Relaxed point defects in SnSiO3 (P2/c)

Each is one defect in a periodic cell, named by the atoms that it adds and removes. Nearby atoms may have rearranged, and its site needn't be the most stable one. Unless it was free, the lattice is the bulk crystal's, which may come from another functional.

Fe in place of one Sn atom (FeO72Si24Sn23, charge -2, atomic moments summing to 3.8 μB), loosely relaxed in r2SCAN:
120
Lattice="6.6861 0 -11.2013 11.4933 -6.9642 -0.0922 -11.4933 -6.9642 0.0922" pbc="T T T"
O 6.617 -7.004 -11.102
O 8.63 -8.683 -10.858
O 8.65 -1.715 -10.887
O 10.895 -3.149 -10.789
Si 3.436 -11.742 -10.676
O 10.9 -10.07 -10.7
Si 3.436 -4.797 -10.604
O 14.154 -6.094 -10.206
Sn 14.968 -8.292 -10.09
Si 7.671 -7.618 -10.05
O 1.325 -8.437 -9.97
Sn 3.363 -8.083 -10.045
Si -3.813 -7.596 -10.021
O 12.858 -8.448 -9.916
O 2.795 -6.045 -9.821
O 3.943 -10.808 -9.467
Si 0.362 -9.604 -9.459
O 3.888 -3.677 -9.497
Si 11.817 -9.581 -9.433
Sn 12.169 -6.096 -9.405
O -3 -6.435 -9.3
O 8.492 -6.445 -9.341
Sn 7.057 -10.751 -9.178
Sn 6.974 -3.727 -9.226
O 6.828 -1.542 -9.03
O 6.875 -8.549 -8.947
Sn 0.19 -5.996 -8.855
O 1.147 -10.862 -8.788
O 1.061 -3.87 -8.611
O -0.676 -8.938 -8.385
O 10.765 -8.869 -8.398
O 8.847 -3.774 -8.05
O 8.884 -10.749 -7.968
O 3.197 -8.573 -7.821
O 3.238 -1.611 -7.773
Sn 3.035 -10.781 -7.588
O 13.134 -6.426 -7.616
Fe -2.29 -6.018 -7.569
Sn 9.373 -6.027 -7.524
Sn 3.05 -3.822 -7.548
O 1.533 -6.528 -7.368
O 6.088 -10.67 -7.277
Si -1.786 -9.505 -7.33
Si 9.703 -9.517 -7.327
O 6.009 -3.778 -7.34
O -2.711 -8.253 -6.9
O 8.732 -8.299 -6.876
Sn 6.62 -8.194 -6.763
Si 13.899 -7.591 -6.84
O 7.345 -6.01 -6.782
Sn -4.777 -8.08 -6.659
Si 2.389 -7.697 -6.699
O -4.144 -5.988 -6.626
Si 6.546 -4.734 -6.155
Si 6.583 -11.665 -6.098
O -0.902 -10.049 -6.054
O 1.439 -8.78 -5.915
O -0.869 -2.998 -5.942
O 1.392 -1.619 -5.947
O 3.404 -13.888 -5.663
O 3.398 -7.04 -5.622
Sn -0.199 -5.698 -5.542
O 5.304 -5.288 -5.261
O 5.323 -12.17 -5.193
O 7.551 -3.865 -5.191
O 7.577 -10.782 -5.136
Si 0.09 -9.166 -5.083
Si 0.176 -2.132 -4.998
O -0.665 -7.798 -4.667
O 10.856 -7.814 -4.496
Si 4.326 -6.351 -4.489
Sn 11.559 -5.647 -4.462
Si -7.154 -6.316 -4.394
O 9.46 -5.528 -4.369
O -2.047 -5.552 -4.26
Si 8.454 -4.347 -3.904
O 0.486 -10.091 -3.82
Si -2.983 -4.329 -3.788
O 0.787 -3.037 -3.82
Sn 8.823 -7.883 -3.745
Sn -2.608 -7.629 -3.736
O -6.367 -7.51 -3.689
O 5.11 -7.506 -3.714
Sn 3.494 -3.231 -3.683
Sn 3.642 -10.192 -3.586
O 3.436 -5.423 -3.455
O 3.446 -12.398 -3.417
O -2.145 -3.095 -3.163
O -2.262 -10.075 -3.121
O 7.377 -5.037 -2.877
O -4.038 -4.99 -2.723
O 5.481 -3.166 -2.46
O 5.518 -10.138 -2.411
O -0.147 -12.332 -2.19
Sn -0.468 -10.077 -1.917
Sn -5.461 -7.951 -1.884
Sn 6.009 -7.872 -1.898
O 9.669 -7.45 -1.937
O -1.616 -7.42 -1.943
O 0.03 -5.277 -1.948
Sn -0.179 -3.219 -1.934
Si 6.301 -4.406 -1.815
O 2.748 -10.274 -1.657
Si -5.161 -4.427 -1.679
O 2.704 -3.321 -1.701
O 5.308 -5.615 -1.381
Sn 3.17 -5.765 -1.252
O -6.143 -5.658 -1.318
O -7.513 -7.988 -1.15
O 3.99 -7.968 -1.163
Si 10.504 -6.302 -1.219
Si -0.91 -6.254 -1.083
Sn -8.223 -5.807 -1.084
Si 3.214 -2.284 -0.556
Si 3.217 -9.239 -0.504
O -1.96 -12.197 -0.355
O -4.285 -10.904 -0.438
O -2.012 -5.281 -0.334
O -4.326 -3.987 -0.348
O 0.003 -13.919 -0.024

Fe in place of one Sn atom (FeO72Si24Sn23, charge -1, atomic moments summing to 3.2 μB), loosely relaxed in r2SCAN:
120
Lattice="6.6861 0 -11.2013 11.4933 -6.9642 -0.0922 -11.4933 -6.9642 0.0922" pbc="T T T"
O 6.622 -7.038 -11.097
O 8.633 -1.745 -10.901
O 8.65 -8.704 -10.844
O 10.93 -3.102 -10.797
Si 3.43 -11.705 -10.685
O 10.94 -10.061 -10.725
Si 3.423 -4.786 -10.623
O 14.176 -6.056 -10.171
Sn 14.94 -8.233 -10.122
Sn 3.442 -8.23 -10.006
Si -3.793 -7.602 -10.024
Si 7.682 -7.642 -10.045
O 1.337 -8.381 -9.885
O 12.834 -8.381 -9.91
O 2.653 -6.045 -9.922
O 3.875 -10.693 -9.501
O 3.934 -3.745 -9.483
Si 0.345 -9.577 -9.432
Si 11.847 -9.582 -9.448
Sn 12.154 -6.102 -9.399
O -2.915 -6.463 -9.34
O 8.493 -6.461 -9.339
Sn 7.126 -10.784 -9.169
Sn 0.607 -6.108 -9.236
Sn 6.972 -3.723 -9.237
O 6.887 -8.585 -8.95
O 6.837 -1.531 -9.021
O 1.133 -10.828 -8.765
O 1.162 -3.856 -8.691
O -0.702 -8.906 -8.381
O 10.783 -8.927 -8.39
O 8.831 -3.749 -8.04
O 8.954 -10.85 -7.924
O 3.225 -8.577 -7.801
O 3.241 -1.579 -7.785
Sn 2.995 -10.8 -7.57
O 13.119 -6.41 -7.604
Fe -2.407 -6.066 -7.537
Sn 9.351 -6.037 -7.518
Sn 3.081 -3.764 -7.541
O 1.49 -6.564 -7.417
O 6.134 -10.675 -7.282
Si 9.731 -9.566 -7.312
Si -1.802 -9.483 -7.323
O 6.011 -3.779 -7.343
O 8.735 -8.36 -6.893
O -2.714 -8.211 -6.891
Sn 6.626 -8.233 -6.762
Si 13.894 -7.575 -6.836
O 7.341 -6.026 -6.783
Si 2.374 -7.693 -6.711
Sn -4.806 -8.136 -6.645
O -4.19 -6.023 -6.558
Si 6.546 -4.745 -6.161
Si 6.57 -11.661 -6.072
O -0.918 -10.029 -6.049
O 1.435 -8.788 -5.93
O -0.852 -3.021 -5.915
O 1.397 -1.619 -5.944
O 3.403 -13.873 -5.662
O 3.342 -6.994 -5.624
Sn -0.351 -5.739 -5.552
O 5.297 -5.288 -5.27
O 5.275 -12.099 -5.187
O 7.556 -3.875 -5.2
O 7.583 -10.797 -5.114
Si 0.09 -9.165 -5.082
Si 0.198 -2.152 -4.983
O -0.658 -7.792 -4.649
Si 4.301 -6.332 -4.499
O 10.883 -7.847 -4.446
Si -7.167 -6.282 -4.394
Sn 11.559 -5.661 -4.44
O 9.465 -5.537 -4.363
O -2.054 -5.569 -4.198
Si 8.457 -4.355 -3.91
O 0.488 -10.089 -3.822
O 0.81 -3.102 -3.835
Sn 8.837 -7.895 -3.716
Sn -2.628 -7.69 -3.696
O -6.341 -7.454 -3.7
O 5.069 -7.499 -3.727
Si -3.002 -4.342 -3.749
Sn 3.472 -3.215 -3.697
Sn 3.654 -10.148 -3.604
O 3.417 -5.397 -3.466
O 3.425 -12.375 -3.417
O -2.262 -10.074 -3.127
O -2.153 -3.114 -3.126
O 7.375 -5.033 -2.881
O -4.073 -5.007 -2.704
O 5.491 -3.137 -2.48
O 5.527 -10.107 -2.433
O -0.151 -12.327 -2.178
Sn -0.456 -10.071 -1.922
Sn -5.486 -7.942 -1.895
Sn 5.997 -7.839 -1.921
O -1.61 -7.478 -1.926
O 9.654 -7.437 -1.901
O 0.002 -5.304 -1.94
Sn -0.167 -3.239 -1.925
Si 6.295 -4.386 -1.834
O 2.769 -10.268 -1.664
Si -5.181 -4.395 -1.669
O 2.721 -3.323 -1.702
O 5.297 -5.588 -1.394
Sn 3.159 -5.747 -1.257
O -7.526 -7.965 -1.16
O 3.988 -7.949 -1.166
Si 10.506 -6.291 -1.197
O -6.183 -5.592 -1.25
Si -0.918 -6.296 -1.071
Sn -8.29 -5.75 -1.126
Si 3.217 -2.269 -0.565
O -4.29 -10.882 -0.453
Si 3.237 -9.231 -0.508
O -4.303 -3.932 -0.364
O -1.947 -12.173 -0.322
O -2.046 -5.363 -0.312
O 0.008 -13.901 -0.002

Fe in place of one Sn atom (FeO72Si24Sn23, charge +1, atomic moments summing to 4.7 μB), relaxed in r2SCAN:
120
Lattice="6.6861 0 -11.2013 11.4933 -6.9642 -0.0922 -11.4933 -6.9642 0.0922" pbc="T T T"
O 8.644 -1.762 -10.92
O 10.95 -10.059 -10.778
O 8.64 -8.719 -10.847
O 10.958 -3.076 -10.785
Si 3.472 -11.736 -10.662
Si 3.44 -4.716 -10.634
Sn 14.945 -8.259 -10.074
Si -3.834 -7.669 -10.069
Si 7.628 -7.665 -10.11
O 14.193 -6.03 -10.087
O 1.339 -8.298 -9.952
Sn 3.405 -8.064 -10.032
O 2.661 -5.993 -9.965
O 12.817 -8.366 -9.892
O 4.107 -10.775 -9.484
Si 11.833 -9.592 -9.482
Si 0.4 -9.522 -9.458
O 3.9 -3.68 -9.476
Sn 6.424 -10.697 -9.401
O -2.985 -6.469 -9.404
Sn 12.168 -6.114 -9.379
O 8.396 -6.525 -9.294
Sn 0.603 -6.048 -9.203
Sn 7.099 -3.793 -9.215
O 6.666 -8.568 -9.099
O 6.847 -1.563 -9.015
O 1.238 -10.754 -8.809
O 1.167 -3.87 -8.747
O 10.747 -9.028 -8.401
O -0.604 -8.835 -8.376
O 8.863 -3.598 -8.001
O 3.162 -8.521 -7.811
O 3.226 -1.582 -7.764
Fe -2.633 -6.051 -7.67
O -2.294 -4.22 -7.721
Sn 2.978 -10.717 -7.529
O 13.054 -6.445 -7.547
Sn 9.356 -6.259 -7.503
Sn 3.037 -3.779 -7.526
O 1.481 -6.458 -7.396
O 6.035 -10.605 -7.313
Si 9.755 -9.749 -7.315
Si -1.739 -9.346 -7.334
O 6.106 -3.759 -7.316
O 8.652 -8.578 -7.028
O -2.607 -7.978 -6.982
Sn 6.566 -8.267 -6.8
Si 13.869 -7.6 -6.801
O -4.345 -6.002 -6.808
Sn -4.817 -8.266 -6.685
Si 2.349 -7.605 -6.7
O 7.379 -6.052 -6.738
Si 6.504 -11.654 -6.164
Si 6.604 -4.752 -6.13
O -0.952 -9.847 -5.991
O 1.428 -8.679 -5.87
O -0.835 -3.07 -5.896
O 1.425 -1.688 -5.888
O 3.385 -13.896 -5.638
O 3.378 -6.938 -5.648
O 5.266 -12.14 -5.246
O 7.583 -10.866 -5.225
O 5.343 -5.262 -5.239
O 7.598 -3.866 -5.167
Si 0.13 -9.126 -4.999
Si 0.168 -2.171 -4.977
O 10.859 -7.836 -4.508
Si 4.344 -6.331 -4.497
Sn 11.618 -5.682 -4.489
Si -7.165 -6.299 -4.397
O 9.509 -5.534 -4.358
O -0.563 -7.828 -4.302
Sn 0.118 -5.656 -4.342
O -2.005 -5.56 -4.338
O 0.559 -10.2 -3.86
Si 8.506 -4.352 -3.89
Sn 8.812 -7.834 -3.809
O 5.108 -7.522 -3.756
Si -2.998 -4.372 -3.849
O 0.65 -3.125 -3.76
Sn -2.654 -7.817 -3.679
O -6.323 -7.463 -3.702
Sn 3.674 -3.214 -3.655
Sn 3.656 -10.149 -3.634
O 3.46 -12.37 -3.412
O 3.482 -5.41 -3.432
O -2.206 -3.119 -3.186
O -2.194 -10.069 -3.122
O -4.055 -5.03 -2.784
O 7.453 -5.025 -2.83
O 5.54 -10.122 -2.476
O 5.563 -3.144 -2.457
O -0.131 -12.354 -2.185
O -0.193 -5.343 -2.171
O 9.703 -7.505 -1.988
Sn -0.336 -10.151 -1.938
Sn -5.461 -7.869 -1.872
Sn 6.012 -7.881 -1.937
Sn -0.386 -3.134 -1.906
O -1.839 -7.444 -1.834
Si 6.363 -4.386 -1.787
O 2.746 -10.235 -1.706
Si -5.141 -4.4 -1.727
O 2.795 -3.312 -1.72
O 5.364 -5.587 -1.351
O -6.129 -5.601 -1.268
O 3.991 -7.935 -1.182
Si 10.503 -6.344 -1.245
Sn 3.243 -5.727 -1.218
O -7.5 -7.936 -1.146
Si -1.003 -6.299 -1.1
Sn -8.249 -5.734 -1.127
Si 3.252 -2.261 -0.577
Si 3.225 -9.22 -0.533
O -1.962 -12.256 -0.355
O -4.234 -10.864 -0.395
O -4.25 -3.907 -0.439
O -1.959 -5.267 -0.254
O 0.029 -6.977 -0.055
O -0.025 -0.057 -0.044

Fe in place of one Sn atom (FeO72Si24Sn23, charge -4, atomic moments summing to 2.4 μB), relaxed in r2SCAN:
120
Lattice="6.6861 0 -11.2013 11.4933 -6.9642 -0.0922 -11.4933 -6.9642 0.0922" pbc="T T T"
O 6.521 -6.865 -10.975
O 8.589 -8.506 -10.902
O 10.787 -10.003 -10.776
O 10.848 -3.206 -10.794
O 8.725 -1.579 -10.755
Si 3.431 -11.815 -10.662
Si 3.378 -4.829 -10.701
O 14.149 -6.2 -10.292
O 2.753 -6.213 -10.235
Sn 3.35 -8.199 -10.142
O 1.319 -8.54 -9.977
O 12.835 -8.511 -9.976
Si 7.608 -7.552 -9.997
Si -3.867 -7.535 -9.946
Sn 3.471 -1.509 -9.946
Si 0.357 -9.704 -9.478
Si 11.748 -9.606 -9.503
Sn 12.179 -6.195 -9.456
O 3.919 -10.952 -9.397
O 3.719 -3.868 -9.425
Sn 7.292 -11.014 -9.25
O 8.441 -6.391 -9.269
O -3.248 -6.279 -9.169
Sn 7.041 -3.76 -9.224
O 6.818 -1.552 -8.991
O 6.856 -8.538 -8.945
O 1.143 -10.962 -8.819
Sn -0.087 -6.165 -8.839
O 0.911 -3.945 -8.71
O -0.665 -9.068 -8.386
O 10.764 -8.846 -8.433
O 8.997 -10.79 -8.021
O 8.876 -3.856 -8
O 3.212 -8.594 -7.828
O 3.204 -1.661 -7.821
O 13.158 -6.436 -7.661
Sn 2.983 -10.801 -7.559
O 1.763 -6.378 -7.643
Sn 9.363 -6.103 -7.451
Sn 2.724 -4.099 -7.54
O 6.261 -10.823 -7.364
Si 9.736 -9.537 -7.351
Fe -2.1 -6.222 -7.35
O 6.1 -3.824 -7.36
Si -1.756 -9.582 -7.301
O 8.722 -8.361 -6.883
O -2.694 -8.344 -6.886
Si 13.946 -7.602 -6.893
Sn 6.586 -8.359 -6.847
Si 2.417 -7.595 -6.803
O 7.361 -6.075 -6.674
Sn -4.765 -8.139 -6.615
O -4.016 -6.11 -6.506
Si 6.703 -11.748 -6.106
Si 6.587 -4.752 -6.135
O -0.851 -10.061 -6.018
O 1.352 -8.567 -6.014
O -0.81 -2.972 -5.973
O 1.43 -1.556 -5.917
O 3.518 -13.885 -5.796
O 3.406 -6.945 -5.688
Sn -0.261 -5.702 -5.55
O 5.416 -12.182 -5.216
O 7.692 -10.812 -5.181
O 5.298 -5.2 -5.246
O 7.598 -3.859 -5.187
Si 0.123 -9.116 -5.086
Si 0.21 -2.112 -5.007
O -0.67 -7.831 -4.531
O 10.868 -7.809 -4.502
Si 4.316 -6.288 -4.513
Sn 11.603 -5.675 -4.478
Si -7.175 -6.248 -4.45
O 9.495 -5.52 -4.355
O -1.962 -5.539 -4.083
O 0.639 -10.076 -3.884
Si 8.509 -4.32 -3.895
Sn 8.826 -7.874 -3.76
O 5.117 -7.444 -3.768
Si -2.932 -4.301 -3.769
O 0.82 -3.015 -3.829
O -6.471 -7.46 -3.662
Sn 3.492 -3.17 -3.671
O 3.346 -12.285 -3.646
Sn 3.472 -10.204 -3.635
Sn -2.586 -7.618 -3.644
O 3.428 -5.384 -3.452
O -2.116 -3.042 -3.167
O -2.165 -10.066 -3.131
O 7.416 -4.971 -2.862
O -4.055 -4.901 -2.75
O 5.445 -10.083 -2.418
O 5.482 -3.127 -2.42
O -0.123 -12.322 -2.187
Sn 5.999 -7.893 -1.971
O 9.672 -7.422 -1.958
Sn -0.296 -10.089 -1.94
Sn -5.475 -7.839 -1.898
O 0.124 -5.252 -1.894
Sn -0.105 -3.187 -1.923
O -1.64 -7.346 -1.84
Si 6.321 -4.369 -1.804
O 2.563 -10.089 -1.723
Si -5.195 -4.357 -1.726
O 2.643 -3.128 -1.699
O -6.129 -5.63 -1.417
O 5.337 -5.593 -1.405
O 3.971 -7.878 -1.195
Si 10.511 -6.291 -1.225
Sn 3.223 -5.743 -1.236
O -7.432 -7.913 -0.968
Si -0.905 -6.156 -1.046
Si 3.124 -9.126 -0.571
Si 3.217 -2.211 -0.494
O -4.273 -10.92 -0.4
Sn -7.959 -5.809 -0.386
O -1.978 -5.069 -0.411
O -4.365 -3.919 -0.385
O -1.944 -12.191 -0.349
O -0.021 -0.024 -0.026

Fe in place of one Sn atom (FeO72Si24Sn23, charge -3, atomic moments summing to 3.1 μB), relaxed in r2SCAN:
120
Lattice="6.6861 0 -11.2013 11.4933 -6.9642 -0.0922 -11.4933 -6.9642 0.0922" pbc="T T T"
O 6.57 -6.956 -11.053
O 8.642 -1.753 -10.851
O 10.835 -10.059 -10.751
O 8.62 -8.602 -10.823
O 10.88 -3.21 -10.76
Si 3.439 -11.768 -10.662
Si 3.436 -4.803 -10.655
O 14.145 -6.12 -10.212
Sn 14.944 -8.336 -10.119
Sn 3.356 -8.118 -10.071
O 1.327 -8.483 -9.977
O 12.825 -8.463 -9.981
Si -3.796 -7.594 -9.995
Si 7.634 -7.575 -10.013
O 2.843 -6.088 -9.915
Si 0.365 -9.639 -9.453
Si 11.784 -9.595 -9.491
O 3.865 -3.702 -9.52
O 3.95 -10.854 -9.439
Sn 12.157 -6.113 -9.416
O -2.941 -6.455 -9.3
O 8.437 -6.394 -9.295
Sn 7.032 -10.74 -9.161
Sn 6.978 -3.722 -9.23
O 6.828 -1.524 -9.005
O 6.85 -8.529 -8.919
O 1.146 -10.89 -8.767
Sn -0.014 -6.049 -8.823
O 1.017 -3.9 -8.692
O -0.676 -8.949 -8.394
O 10.76 -8.881 -8.428
O 8.858 -10.725 -7.962
O 8.856 -3.778 -8.048
O 3.223 -8.587 -7.82
O 3.185 -1.662 -7.83
Sn 3.044 -10.78 -7.556
O 13.117 -6.455 -7.63
Sn 2.944 -3.898 -7.61
O 1.548 -6.53 -7.494
Sn 9.38 -6.01 -7.503
Fe -2.204 -5.936 -7.496
O 6.064 -10.686 -7.267
Si -1.778 -9.508 -7.325
Si 9.706 -9.506 -7.34
O 6.037 -3.782 -7.34
O -2.701 -8.276 -6.867
O 8.749 -8.28 -6.883
Si 13.905 -7.62 -6.874
Si 2.383 -7.669 -6.752
Sn 6.633 -8.186 -6.721
O -4.122 -5.985 -6.661
O 7.357 -6.013 -6.727
Sn -4.758 -8.063 -6.648
Si 6.596 -11.685 -6.102
O -0.878 -10.059 -6.063
Si 6.554 -4.721 -6.137
O 1.425 -8.734 -5.952
O -0.863 -2.993 -5.959
O 1.404 -1.632 -5.947
O -8.026 -6.963 -5.662
O 3.374 -6.977 -5.669
Sn -0.243 -5.704 -5.553
O 5.293 -5.253 -5.256
O 5.378 -12.232 -5.184
O 7.612 -10.789 -5.167
O 7.565 -3.855 -5.177
Si 0.103 -9.161 -5.098
Si 0.183 -2.137 -5.006
O -0.668 -7.814 -4.649
O 10.867 -7.817 -4.505
Si 4.308 -6.334 -4.509
Sn 11.603 -5.657 -4.453
Si -7.199 -6.31 -4.414
O 9.487 -5.518 -4.369
O -2.014 -5.538 -4.21
Si 8.485 -4.335 -3.898
O 0.527 -10.098 -3.847
O 5.11 -7.49 -3.761
Si -2.965 -4.309 -3.797
O 0.788 -3.048 -3.833
Sn 8.838 -7.868 -3.743
Sn -2.597 -7.64 -3.717
O -6.478 -7.53 -3.657
Sn 3.542 -3.214 -3.688
O 3.347 -12.363 -3.564
Sn 3.487 -10.27 -3.584
O 3.436 -5.42 -3.451
O -2.133 -3.068 -3.178
O -2.217 -10.065 -3.127
O 7.408 -5.019 -2.867
O -4.039 -4.946 -2.749
O 5.453 -10.147 -2.392
O 5.486 -3.168 -2.448
O -0.144 -12.319 -2.182
Sn 5.983 -7.932 -1.951
Sn -0.385 -10.084 -1.914
Sn -5.467 -7.895 -1.898
O -1.597 -7.408 -1.934
O 9.698 -7.449 -1.939
O 0.091 -5.283 -1.938
Sn -0.143 -3.218 -1.937
Si 6.316 -4.407 -1.81
O 2.573 -10.155 -1.678
Si -5.172 -4.417 -1.707
O 2.721 -3.255 -1.718
O -6.091 -5.7 -1.386
O 5.328 -5.622 -1.39
Sn 3.2 -5.76 -1.251
O 3.973 -7.934 -1.17
Si 10.526 -6.302 -1.208
Si -0.897 -6.229 -1.09
O -7.46 -7.964 -0.976
Si 3.147 -9.19 -0.534
Si 3.225 -2.295 -0.513
O -4.273 -10.917 -0.423
Sn -7.974 -5.863 -0.428
O -2.001 -5.205 -0.411
O -4.343 -3.978 -0.368
O -1.952 -12.219 -0.334
O -11.465 -6.96 0.074

Fe in place of one Sn atom (FeO72Si24Sn23, charge +1, atomic moments summing to 4.8 μB), loosely relaxed in HSE06:
120
Lattice="6.6861 0 -11.2013 11.4933 -6.9642 -0.0922 -11.4933 -6.9642 0.0922" pbc="T T T"
O 8.632 -8.718 -10.863
O 8.642 -1.76 -10.927
O 10.946 -10.047 -10.775
O 10.955 -3.061 -10.778
Si 3.475 -11.743 -10.659
Si 3.438 -4.718 -10.631
Sn 14.93 -8.256 -10.073
Si -3.835 -7.667 -10.079
Si 7.626 -7.668 -10.118
O 14.2 -6.029 -10.073
O 1.336 -8.284 -9.958
Sn 3.399 -8.057 -10.032
O 2.665 -5.991 -9.955
O 12.809 -8.358 -9.888
O 4.112 -10.784 -9.484
Si 11.831 -9.586 -9.482
Si 0.405 -9.507 -9.461
O 3.896 -3.679 -9.481
Sn 6.409 -10.684 -9.406
O -2.994 -6.466 -9.419
Sn 12.181 -6.108 -9.369
O 8.404 -6.533 -9.306
Sn 0.611 -6.034 -9.194
Sn 7.104 -3.777 -9.208
O 6.662 -8.562 -9.108
O 6.856 -1.55 -9.016
O 1.243 -10.734 -8.815
O 1.173 -3.86 -8.755
O 10.751 -9.034 -8.399
O -0.593 -8.824 -8.377
O 8.859 -3.558 -7.995
O 3.149 -8.506 -7.805
O 3.221 -1.578 -7.761
Fe -2.66 -6.045 -7.692
O -2.255 -4.236 -7.696
Sn 2.968 -10.693 -7.529
O 13.049 -6.449 -7.535
Sn 9.345 -6.268 -7.513
Sn 3.043 -3.767 -7.53
O 1.477 -6.445 -7.384
O 6.027 -10.611 -7.313
Si 9.771 -9.753 -7.306
Si -1.729 -9.32 -7.337
O 6.106 -3.767 -7.316
O 8.659 -8.589 -7.033
O -2.589 -7.95 -6.992
Sn 6.573 -8.278 -6.8
Si 13.869 -7.601 -6.796
O -4.355 -6.001 -6.814
Sn -4.791 -8.265 -6.683
Si 2.345 -7.592 -6.693
O 7.376 -6.056 -6.745
Si 6.495 -11.658 -6.168
Si 6.603 -4.758 -6.135
O -0.949 -9.82 -5.994
O 1.431 -8.667 -5.86
O -0.817 -3.064 -5.891
O 1.435 -1.686 -5.873
O 3.387 -13.9 -5.638
O 3.378 -6.936 -5.642
O 5.26 -12.148 -5.255
O 5.34 -5.27 -5.252
O 7.571 -10.877 -5.225
O 7.593 -3.878 -5.166
Si 0.132 -9.116 -4.995
Si 0.177 -2.168 -4.967
O 10.863 -7.837 -4.504
Si 4.348 -6.331 -4.498
Sn 11.602 -5.689 -4.496
Si -7.164 -6.303 -4.401
O 9.5 -5.544 -4.36
O -0.565 -7.823 -4.3
Sn 0.106 -5.661 -4.332
O -2.013 -5.567 -4.333
O 0.556 -10.189 -3.862
Si -3.004 -4.378 -3.853
Si 8.502 -4.36 -3.893
Sn 8.818 -7.842 -3.807
O 5.114 -7.522 -3.764
Sn -2.648 -7.826 -3.67
O -6.321 -7.466 -3.713
O 0.653 -3.115 -3.749
Sn 3.66 -10.162 -3.63
Sn 3.678 -3.223 -3.646
O 3.463 -12.381 -3.417
O 3.493 -5.415 -3.429
O -2.208 -3.129 -3.193
O -2.193 -10.08 -3.131
O -4.058 -5.029 -2.786
O 7.452 -5.023 -2.831
O 5.54 -10.13 -2.471
O 5.563 -3.151 -2.448
O -0.141 -12.368 -2.189
O -0.207 -5.35 -2.165
O 9.692 -7.512 -1.984
Sn -0.342 -10.167 -1.949
Sn -5.471 -7.872 -1.88
Sn 6.003 -7.888 -1.943
Sn -0.394 -3.146 -1.907
O -1.847 -7.45 -1.826
Si 6.368 -4.391 -1.785
O 2.754 -10.236 -1.704
Si -5.138 -4.404 -1.727
O 2.801 -3.313 -1.713
O -6.122 -5.605 -1.271
O 5.374 -5.591 -1.346
O -7.503 -7.939 -1.153
O 3.987 -7.936 -1.187
Si 10.495 -6.352 -1.248
Sn 3.262 -5.732 -1.212
Si -1.011 -6.306 -1.095
Sn -8.235 -5.738 -1.125
Si 3.253 -2.259 -0.577
Si 3.223 -9.217 -0.536
O -1.962 -12.265 -0.351
O -4.226 -10.877 -0.396
O -4.244 -3.915 -0.442
O -1.965 -5.281 -0.243
O 0.027 -6.98 -0.059
O -0.031 -0.069 -0.054
